Relaxed crystal structures

RbSr2Nb3O10 (P4/mmm), relaxed in HSE06:
{"group": "P4/mmm", "cell": {"a": 3.921, "c": 15.288}, "sites": [["Rb", "1a", 0, 0, 0], ["Sr", "2g", 0, 0, 0.3547], ["Nb", "1d", 0.5, 0.5, 0.5], ["Nb", "2h", 0.5, 0.5, 0.2149], ["O", "2e", 0, 0.5, 0.5], ["O", "2h", 0.5, 0.5, 0.1006], ["O", "2h", 0.5, 0.5, 0.3731], ["O", "4i", 0, 0.5, 0.2416]]}

CsBa2Nb3O10 (P4/mmm), relaxed in HSE06:
{"group": "P4/mmm", "cell": {"a": 3.959, "c": 15.873}, "sites": [["Cs", "1a", 0, 0, 0], ["Ba", "2g", 0, 0, 0.3575], ["Nb", "1d", 0.5, 0.5, 0.5], ["Nb", "2h", 0.5, 0.5, 0.2116], ["O", "2e", 0, 0.5, 0.5], ["O", "2h", 0.5, 0.5, 0.1021], ["O", "2h", 0.5, 0.5, 0.377], ["O", "4i", 0, 0.5, 0.2364]]}

KBa2Ta3O10 (Amm2), relaxed in HSE06:
{"group": "Amm2", "cell": {"a": 3.972, "b": 3.988, "c": 28.961}, "sites": [["K", "2b", 0.5, 0, 0.6719], ["Ba", "2b", 0.5, 0, 0.5184], ["Ba", "2b", 0.5, 0, 0.817], ["Ta", "2a", 0, 0, 0.1019], ["Ta", "2a", 0, 0, 0.2418], ["Ta", "2a", 0, 0, 0.3937], ["O", "2a", 0, 0, 0.0371], ["O", "2a", 0, 0, 0.1747], ["O", "2a", 0, 0, 0.311], ["O", "2a", 0, 0, 0.4556], ["O", "2b", 0.5, 0, 0.1032], ["O", "2a", 0, 0, 0.6036], ["O", "2b", 0.5, 0, 0.2441], ["O", "2a", 0, 0, 0.744], ["O", "2b", 0.5, 0, 0.3835], ["O", "2a", 0, 0, 0.8828]]}

RbRa2Ta3O10 (Amm2), relaxed in HSE06:
{"group": "Amm2", "cell": {"a": 4.001, "b": 4.011, "c": 29.703}, "sites": [["Rb", "2b", 0.5, 0, 0.6719], ["Ra", "2b", 0.5, 0, 0.5203], ["Ra", "2b", 0.5, 0, 0.8158], ["Ta", "2a", 0, 0, 0.1027], ["Ta", "2a", 0, 0, 0.2406], ["Ta", "2a", 0, 0, 0.3949], ["O", "2a", 0, 0, 0.0393], ["O", "2a", 0, 0, 0.1739], ["O", "2a", 0, 0, 0.3075], ["O", "2a", 0, 0, 0.4547], ["O", "2b", 0.5, 0, 0.1027], ["O", "2a", 0, 0, 0.6031], ["O", "2b", 0.5, 0, 0.2425], ["O", "2a", 0, 0, 0.7425], ["O", "2b", 0.5, 0, 0.3844], ["O", "2a", 0, 0, 0.8838]]}

RbRa2Ta3O10 (Amm2), relaxed in r2SCANh:
{"group": "Amm2", "cell": {"a": 4.002, "b": 4.009, "c": 29.656}, "sites": [["Rb", "2b", 0.5, 0, 0.6719], ["Ra", "2b", 0.5, 0, 0.5203], ["Ra", "2b", 0.5, 0, 0.8159], ["Ta", "2a", 0, 0, 0.1027], ["Ta", "2a", 0, 0, 0.2406], ["Ta", "2a", 0, 0, 0.3952], ["O", "2a", 0, 0, 0.0392], ["O", "2a", 0, 0, 0.1739], ["O", "2a", 0, 0, 0.3077], ["O", "2a", 0, 0, 0.455], ["O", "2b", 0.5, 0, 0.1027], ["O", "2a", 0, 0, 0.6031], ["O", "2b", 0.5, 0, 0.2424], ["O", "2a", 0, 0, 0.7424], ["O", "2b", 0.5, 0, 0.3847], ["O", "2a", 0, 0, 0.8841]]}

RbRa2Nb3O10 (P1), relaxed in HSE06:
{"group": "P1", "cell": {"a": 4.005, "b": 4.092, "c": 14.855, "alpha": 97.83, "beta": 90.17, "gamma": 89.84}, "sites": [["Rb", "1a", 0.5, 0.6719, 0.3438], ["Ra", "1a", 0.503, 0.5258, 0.0435], ["Ra", "1a", 0.5004, 0.8132, 0.6318], ["Nb", "1a", 0.0118, 0.123, 0.2052], ["Nb", "1a", 0.0104, 0.258, 0.4814], ["Nb", "1a", 0.0035, 0.4107, 0.7901], ["O", "1a", 0.9822, 0.0196, 0.0785], ["O", "1a", 0.9894, 0.157, 0.347], ["O", "1a", 0.9926, 0.2888, 0.6144], ["O", "1a", 1.001, 0.4507, 0.9094], ["O", "1a", 0.4868, 0.084, 0.2047], ["O", "1a", 0.9913, 0.5783, 0.2039], ["O", "1a", 0.4895, 0.2225, 0.4846], ["O", "1a", 0.9937, 0.7163, 0.4849], ["O", "1a", 0.496, 0.3649, 0.7681], ["O", "1a", 0.9976, 0.8565, 0.7683]]}

KRa2Nb3O10 (P1), relaxed in HSE06:
{"group": "P1", "cell": {"a": 3.986, "b": 4.039, "c": 14.941, "alpha": 97.69, "beta": 90.16, "gamma": 89.87}, "sites": [["K", "1a", 0.5, 0.6719, 0.3438], ["Ra", "1a", 0.5004, 0.5242, 0.0467], ["Ra", "1a", 0.498, 0.8093, 0.6307], ["Nb", "1a", 0.0097, 0.1191, 0.2082], ["Nb", "1a", 0.0071, 0.2505, 0.4792], ["Nb", "1a", -0.0017, 0.4037, 0.7922], ["O", "1a", 0.9826, 0.022, 0.081], ["O", "1a", 0.9861, 0.1525, 0.346], ["O", "1a", 0.9914, 0.2876, 0.6111], ["O", "1a", -0.0015, 0.4505, 0.9105], ["O", "1a", 0.4869, 0.0844, 0.2079], ["O", "1a", 0.9891, 0.5836, 0.208], ["O", "1a", 0.4886, 0.2186, 0.4811], ["O", "1a", 0.9906, 0.7174, 0.4811], ["O", "1a", 0.4961, 0.3644, 0.7686], ["O", "1a", 0.9966, 0.8603, 0.7682]]}

RbBa2Nb3O10 (P1), relaxed in HSE06:
{"group": "P1", "cell": {"a": 3.986, "b": 4.074, "c": 14.499, "alpha": 98.06, "beta": 90.37, "gamma": 89.85}, "sites": [["Rb", "1a", 0.5, 0.6719, 0.3438], ["Ba", "1a", 0.5102, 0.527, 0.0375], ["Ba", "1a", 0.5043, 0.8183, 0.6347], ["Nb", "1a", 0.0097, 0.1195, 0.2], ["Nb", "1a", 0.0083, 0.2592, 0.4849], ["Nb", "1a", 0.0069, 0.4102, 0.7874], ["O", "1a", 0.9787, 0.0164, 0.0715], ["O", "1a", 0.9923, 0.16, 0.3487], ["O", "1a", 0.9985, 0.2926, 0.6223], ["O", "1a", 0.0079, 0.4492, 0.9109], ["O", "1a", 0.4879, 0.0815, 0.2013], ["O", "1a", 0.9903, 0.5786, 0.2001], ["O", "1a", 0.4951, 0.2253, 0.4899], ["O", "1a", 0.9974, 0.7217, 0.4901], ["O", "1a", 0.5039, 0.3676, 0.7671], ["O", "1a", 1.0046, 0.8608, 0.7668]]}

RbRa2Nb3O10 (Cm), relaxed in HSE06:
{"group": "Cm", "cell": {"a": 29.526, "b": 3.999, "c": 4.064, "beta": 90.38}, "sites": [["Rb", "2a", 0.6719, 0, 0.5], ["Ra", "2a", 0.522, 0, 0.5034], ["Ra", "2a", 0.816, 0, 0.5027], ["Nb", "2a", 0.1026, 0, 0.0163], ["Nb", "2a", 0.2406, 0, 0.0199], ["Nb", "2a", 0.3959, 0, -0.0186], ["O", "2a", 0.0394, 0, 0.9709], ["O", "2a", 0.1733, 0, 0.9847], ["O", "2a", 0.3068, 0, 0.992], ["O", "2a", 0.4553, 0, 0.9994], ["O", "2a", 0.1015, 0, 0.4752], ["O", "2a", 0.2423, 0, 0.4805], ["O", "2a", 0.3854, 0, 0.5155], ["O", "2a", 0.6027, 0, 0.9791], ["O", "2a", 0.7422, 0, 0.9853], ["O", "2a", 0.8839, 0, 1.0111]]}

RbRa2Nb3O10 (P4/mmm), relaxed in HSE06:
{"group": "P4/mmm", "cell": {"a": 3.95, "c": 16.225}, "sites": [["Rb", "1a", 0, 0, 0], ["Ra", "2g", 0, 0, 0.3546], ["Nb", "1d", 0.5, 0.5, 0.5], ["Nb", "2h", 0.5, 0.5, 0.1997], ["O", "2e", 0, 0.5, 0.5], ["O", "2h", 0.5, 0.5, 0.0926], ["O", "2h", 0.5, 0.5, 0.3792], ["O", "4i", 0, 0.5, 0.2254]]}

RbRa2Nb3O10 (Cmc21), relaxed in HSE06:
{"group": "Cmc2_1", "cell": {"a": 3.971, "b": 39.843, "c": 6.312}, "sites": [["Rb", "4a", 0, 0.5432, 0.76], ["Ra", "4a", 0, 0.6117, 0.3268], ["Ra", "4a", 0, 0.7151, 0.9759], ["Nb", "4a", 0, 0.0328, 0.2618], ["Nb", "4a", 0, 0.1215, 0.8574], ["Nb", "4a", 0, 0.1893, 0.4459], ["O", "4a", 0, 0.5343, 0.2148], ["O", "4a", 0, 0.6179, 0.8187], ["O", "4a", 0, 0.682, 0.3995], ["O", "4a", 0, 0.0017, 0.9535], ["O", "4a", 0, 0.081, 0.0074], ["O", "4a", 0, 0.0672, 0.4487], ["O", "4a", 0, 0.1528, 1.0662], ["O", "4a", 0, 0.1416, 0.5672], ["O", "4a", 0, 0.2235, 0.2483], ["O", "4a", 0, 0.2141, 0.6804]]}

KRa2Nb3O10 (Cmcm), relaxed in HSE06:
{"group": "Cmcm", "cell": {"a": 3.959, "b": 32.053, "c": 7.899}, "sites": [["K", "4c", 0, 0.7367, 0.25], ["Ra", "4c", 0, 0.5732, 0.25], ["Ra", "4c", 0, 0.4264, 0.25], ["Nb", "4a", 0, 0, 0], ["Nb", "8f", 0, 0.1515, 0.0008], ["O", "4b", 0, 0.5, 0], ["O", "4c", 0, 0.0003, 0.25], ["O", "8f", 0, 0.0611, -0.0013], ["O", "8f", 0, 0.2056, 0.0131], ["O", "8f", 0, 0.6385, 0.0014], ["O", "4c", 0, 0.1376, 0.25], ["O", "4c", 0, 0.8602, 0.25]]}

KRa2Nb3O10 (Cmc21), relaxed in HSE06:
{"group": "Cmc2_1", "cell": {"a": 3.952, "b": 39.678, "c": 6.275}, "sites": [["K", "4a", 0, 0.5426, 0.76], ["Ra", "4a", 0, 0.6103, 0.3116], ["Ra", "4a", 0, 0.715, 0.9563], ["Nb", "4a", 0, 0.0324, 0.2501], ["Nb", "4a", 0, 0.119, 0.8362], ["Nb", "4a", 0, 0.1888, 0.4278], ["O", "4a", 0, 0.5341, 0.1995], ["O", "4a", 0, 0.6138, 0.79], ["O", "4a", 0, 0.6813, 0.3785], ["O", "4a", 0, 0.0035, 0.9334], ["O", "4a", 0, 0.0793, -0.0005], ["O", "4a", 0, 0.0658, 0.4477], ["O", "4a", 0, 0.1511, 0.0402], ["O", "4a", 0, 0.1411, 0.5491], ["O", "4a", 0, 0.2231, 0.2284], ["O", "4a", 0, 0.2141, 0.6617]]}

KRa2Nb3O10 (Cmc21), relaxed in HSE06:
{"group": "Cmc2_1", "cell": {"a": 3.948, "b": 40.429, "c": 6.335}, "sites": [["K", "4a", 0, 0.5553, 0.76], ["Ra", "4a", 0, 0.6104, 0.2809], ["Ra", "4a", 0, 0.7122, 0.9852], ["Nb", "4a", 0, 0.0239, 0.235], ["Nb", "4a", 0, 0.1376, 0.8429], ["Nb", "4a", 0, 0.1842, 0.4237], ["O", "4a", 0, 0.5265, 0.1833], ["O", "4a", 0, 0.6418, 0.8576], ["O", "4a", 0, 0.6792, 0.3989], ["O", "4a", 0, 0.0126, 0.9082], ["O", "4a", 0, 0.0953, 0.9443], ["O", "4a", 0, 0.0594, 0.4024], ["O", "4a", 0, 0.1605, 0.1271], ["O", "4a", 0, 0.1331, 0.5421], ["O", "4a", 0, 0.2256, 0.3025], ["O", "4a", 0, 0.1915, 0.7179]]}
